Relaxed structures: Fe(110) on LaInO3(001) (orthorhombic perovskite structure)

The metal film is strained to fit the substrate, and the learned potential PET-MAD placed it. DFT then relaxed the substrate's upper half and the film's two nearest planes, with the rest of the film rigid.

The interface (32 Fe, 8 In, 8 La and 24 O atoms), relaxed in r2SCAN+rVV10:
72
Lattice="5.9343 0 0 0 8.2191 0 0 0 28.5109" pbc="T T F"
O 3.783 4.197 5.5
O 3.782 8.13 5.5
O 0.314 2.054 5.646
La 2.694 2.054 6.011
La 2.743 6.163 6.271
In 5.682 0.082 6.353
In 5.682 4.025 6.353
O 0.272 6.163 6.522
O 1.662 0.404 7.445
O 1.663 3.704 7.445
O 4.843 0.353 8.255
O 4.843 3.756 8.256
O 3.23 6.164 8.518
In 2.946 0.009 9.166
La 0.292 2.054 9.151
In 2.946 4.099 9.167
La 5.645 6.164 9.259
O 2.681 2.054 9.793
O 1.177 4.597 10.318
O 1.177 7.732 10.318
O 4.097 4.594 10.94
O 4.133 7.704 10.902
O 5.643 2.058 11.466
La 2.645 6.188 11.924
In 5.884 0.008 12.038
In 5.873 4.09 12.028
La 3.161 2.071 12.22
O 0.211 6.156 12.568
O 1.685 0.484 13.297
O 1.602 3.658 13.419
O 4.547 0.526 13.685
O 4.548 3.603 13.757
O 3.241 6.156 14.17
La 0.176 1.986 14.74
La 5.617 5.989 14.778
In 2.913 4.188 15.133
In 2.974 8.116 15.122
O 2.36 1.982 15.807
O 0.643 7.771 16.022
O 0.117 4.094 16.273
Fe 1.46 0.696 17.52
Fe 3.038 2.65 17.525
Fe 4.466 0.614 17.583
Fe 1.485 4.737 17.583
Fe 4.483 4.733 17.568
Fe 3.062 6.719 17.579
Fe 5.858 2.695 17.718
Fe 0.039 6.854 17.652
Fe 2.976 0.641 19.521
Fe 0.027 0.66 19.544
Fe 1.523 2.697 19.543
Fe 2.995 4.755 19.525
Fe 1.524 6.809 19.545
Fe 4.436 2.686 19.586
Fe 0.021 4.764 19.57
Fe 4.468 6.81 19.565
Fe 1.503 0.643 21.516
Fe 4.47 0.643 21.516
Fe 0.019 2.698 21.516
Fe 2.986 2.698 21.516
Fe 1.503 4.752 21.516
Fe 4.47 4.752 21.516
Fe 0.019 6.807 21.516
Fe 2.986 6.807 21.516
Fe 0.019 0.643 23.535
Fe 2.986 0.643 23.535
Fe 1.503 2.697 23.535
Fe 4.47 2.697 23.535
Fe 0.019 4.752 23.535
Fe 2.986 4.752 23.535
Fe 1.503 6.807 23.535
Fe 4.47 6.807 23.535

The substrate's slab alone (8 In, 8 La and 24 O atoms), relaxed in r2SCAN+rVV10:
40
Lattice="5.9343 0 0 0 8.2191 0 0 0 28.5109" pbc="T T F"
O 3.783 4.197 5.5
O 3.782 8.13 5.5
O 0.314 2.054 5.646
La 2.694 2.054 6.011
La 2.743 6.163 6.271
In 5.682 0.082 6.353
In 5.682 4.025 6.353
O 0.272 6.163 6.522
O 1.662 0.404 7.445
O 1.663 3.704 7.445
O 4.843 0.353 8.255
O 4.843 3.756 8.256
O 3.23 6.164 8.518
In 2.946 0.009 9.166
La 0.292 2.054 9.151
In 2.946 4.099 9.167
La 5.645 6.164 9.259
O 2.681 2.054 9.793
O 1.177 4.597 10.318
O 1.177 7.732 10.318
O 4.136 4.642 10.931
O 4.144 7.676 10.925
O 5.635 2.053 11.459
La 2.655 6.166 11.973
In 5.891 4.121 12.066
In 5.893 8.209 12.068
La 3.26 2.059 12.152
O 0.285 6.164 12.723
O 1.82 0.407 13.029
O 1.808 3.688 13.034
O 4.686 0.458 13.828
O 4.682 3.655 13.824
O 3.311 6.172 14.593
In 2.825 0.029 14.858
La 0.293 2.062 14.934
In 2.827 4.087 14.864
La 5.796 6.17 15.013
O 2.739 2.057 15.387
O 0.921 4.296 15.754
O 0.925 8.049 15.751

The substrate's slab alone (8 In, 8 La and 24 O atoms), relaxed in r2SCAN+rVV10:
40
Lattice="5.9343 0 0 0 8.2191 0 0 0 28.5109" pbc="T T F"
O 3.783 4.197 5.5
O 3.782 8.13 5.5
O 0.314 2.054 5.646
La 2.694 2.054 6.011
La 2.743 6.163 6.271
In 5.682 0.082 6.353
In 5.682 4.025 6.353
O 0.272 6.163 6.522
O 1.662 0.404 7.445
O 1.663 3.704 7.445
O 4.843 0.353 8.255
O 4.843 3.756 8.256
O 3.23 6.164 8.518
In 2.946 0.009 9.166
La 0.292 2.054 9.151
In 2.946 4.099 9.167
La 5.645 6.164 9.259
O 2.681 2.054 9.793
O 1.177 4.597 10.318
O 1.177 7.732 10.318
O 4.158 4.656 10.916
O 4.158 7.67 10.916
O 5.628 2.054 11.456
La 2.671 6.164 11.991
In 5.903 0.004 12.081
La 3.247 2.054 12.109
In 5.903 4.105 12.081
O 0.264 6.164 12.749
O 1.865 0.358 12.997
O 1.865 3.749 12.997
O 4.616 0.405 13.795
O 4.616 3.703 13.795
O 3.231 6.163 14.741
In 2.706 0.081 14.898
In 2.706 4.026 14.898
La 5.704 6.163 14.987
La 5.654 2.054 15.23
O 3.276 2.054 15.601
O 0.805 4.192 15.75
O 0.805 8.134 15.751

The strained film alone (32 Fe atoms), relaxed in r2SCAN+rVV10:
32
Lattice="5.9343 0 0 0 8.2191 0 0 0 28.5109" pbc="T T F"
Fe 1.779 1.393 18.067
Fe 4.746 1.393 18.067
Fe 0.295 3.448 18.067
Fe 3.262 3.448 18.067
Fe 1.779 5.503 18.067
Fe 4.746 5.503 18.067
Fe 0.295 7.557 18.067
Fe 3.262 7.557 18.067
Fe 0.295 1.391 19.983
Fe 3.262 1.391 19.983
Fe 1.779 3.446 19.983
Fe 4.746 3.446 19.983
Fe 0.295 5.501 19.983
Fe 3.262 5.501 19.983
Fe 1.779 7.556 19.983
Fe 4.746 7.556 19.983
Fe 1.779 1.419 21.965
Fe 4.746 1.419 21.965
Fe 0.295 3.474 21.965
Fe 3.262 3.474 21.965
Fe 1.779 5.529 21.965
Fe 4.746 5.529 21.965
Fe 0.295 7.584 21.965
Fe 3.262 7.584 21.965
Fe 0.295 1.419 23.983
Fe 3.262 1.419 23.983
Fe 1.779 3.474 23.983
Fe 4.746 3.474 23.983
Fe 0.295 5.529 23.983
Fe 3.262 5.529 23.983
Fe 1.779 7.584 23.983
Fe 4.746 7.584 23.983
